Relaxed structures: Cmc21 HfGeTe4(010) on Fd-3m Si(110)

1 cell of HfGeTe4(010) on 2 of Si(110), with [100] along [1-10]; the film is strained by −1.6% and −3.5% in the plane and +2.7% along its normal. The learned potential PET-MAD placed the film on the substrate, for up to three pairs of terminations. DFT then relaxed up to 6 Å on each side of the interface, with the rest of the substrate held and the rest of the film rigid, and the same atoms of each slab alone.

The interface (6 Ge, 4 H, 6 Hf, 48 Si and 24 Te atoms), relaxed in r2SCAN+rVV10:
88
Lattice="3.8403 0 0 0 10.862 0 0 0 61.44" pbc="T T F"
H 0.008 2.223 6.739
H 1.932 4.58 6.739
H 0.008 7.654 6.739
H 1.932 10.011 6.739
Si 1.927 0.02 7.955
Si 0.008 1.355 7.956
Si 1.927 5.451 7.955
Si 0.008 6.786 7.956
Si 0.006 2.723 9.855
Si 1.927 4.077 9.854
Si 0.006 8.154 9.855
Si 1.927 9.508 9.854
Si 1.922 0.004 11.769
Si 0.004 1.359 11.768
Si 1.922 5.435 11.769
Si 0.004 6.79 11.768
Si 0 2.716 13.682
Si 1.92 4.073 13.682
Si 0 8.146 13.682
Si 1.92 9.504 13.682
Si 1.92 0 15.603
Si 0 1.358 15.603
Si 1.92 5.431 15.603
Si 0 6.789 15.603
Si 0 2.716 17.523
Si 1.92 4.073 17.523
Si 0 8.146 17.523
Si 1.92 9.504 17.523
Si 1.92 0 19.443
Si 0 1.358 19.443
Si 1.92 5.431 19.443
Si 0 6.789 19.443
Si 0 2.716 21.363
Si 1.92 4.073 21.363
Si 0 8.146 21.363
Si 1.92 9.504 21.363
Si 1.92 0 23.283
Si 0 1.358 23.283
Si 1.92 5.431 23.283
Si 0 6.789 23.283
Si 3.823 2.787 25.146
Si 1.898 4.136 25.229
Si 1.938 9.451 25.177
Si 0.012 8.084 25.283
Si 1.955 0.092 26.963
Si 0.045 1.437 27.038
Si 1.882 5.317 27.284
Si 3.782 6.7 27.259
Si 1.702 9.605 28.828
Si 0.204 2.847 28.901
Si 3.678 8.266 29.081
Si 2.087 4.163 29.384
Te 0.559 0.519 30.432
Te 0.411 8.088 31.695
Te 2.54 2.541 32.319
Hf 2.462 10.3 32.474
Te 2.467 5.65 33.951
Ge 0.597 2.823 34.114
Te 0.549 0.164 34.572
Ge 2.463 8.226 34.648
Hf 0.554 4.864 35.994
Te 0.551 7.873 36.501
Te 2.466 2.776 36.809
Te 2.472 5.162 38.175
Te 2.469 10.59 38.838
Te 2.47 8.203 40.203
Te 0.548 2.448 40.514
Hf 0.55 10.308 41.043
Te 0.55 5.71 42.249
Ge 2.467 2.838 42.313
Ge 0.55 8.267 43.02
Te 2.47 0.279 43.085
Hf 2.471 4.874 44.289
Te 2.471 7.873 44.82
Te 0.546 2.776 45.128
Te 0.552 5.162 46.493
Te 0.549 10.59 47.157
Te 0.55 8.203 48.522
Te 2.468 2.448 48.833
Hf 2.47 10.308 49.362
Te 2.473 5.726 50.546
Ge 0.547 2.856 50.618
Ge 2.466 8.29 51.335
Te 0.548 0.297 51.395
Hf 0.553 4.857 52.579
Te 0.546 7.895 53.134
Te 2.471 2.772 53.467
Te 2.476 5.209 54.748

The strained slab of Cmc21 HfGeTe4(010) alone (6 Ge, 6 Hf and 24 Te atoms), relaxed in r2SCAN+rVV10:
36
Lattice="3.8403 0 0 0 10.862 0 0 0 38.4" pbc="T T F"
Te 0.543 10.668 7.106
Te 0.543 8.248 8.386
Te 2.462 2.483 8.709
Hf 2.463 10.317 9.277
Ge 0.542 2.871 10.51
Te 2.462 5.732 10.465
Ge 2.463 8.295 11.238
Te 0.543 0.313 11.311
Hf 0.541 4.891 12.503
Te 0.543 7.902 13.031
Te 2.458 2.805 13.339
Te 2.464 5.191 14.705
Te 2.461 10.62 15.368
Te 2.462 8.232 16.733
Te 0.54 2.478 17.045
Hf 0.541 10.338 17.574
Ge 2.459 2.868 18.843
Te 0.542 5.739 18.779
Te 2.462 0.308 19.615
Ge 0.542 8.296 19.551
Hf 2.463 4.904 20.819
Te 2.463 7.902 21.35
Te 0.538 2.805 21.658
Te 0.544 5.191 23.024
Te 0.541 10.62 23.687
Te 0.541 8.232 25.052
Te 2.46 2.478 25.363
Hf 2.462 10.338 25.892
Ge 0.539 2.885 27.149
Te 2.465 5.755 27.076
Te 0.54 0.327 27.926
Ge 2.458 8.32 27.866
Hf 0.545 4.886 29.11
Te 0.538 7.925 29.665
Te 2.463 2.802 29.997
Te 2.468 5.238 31.279
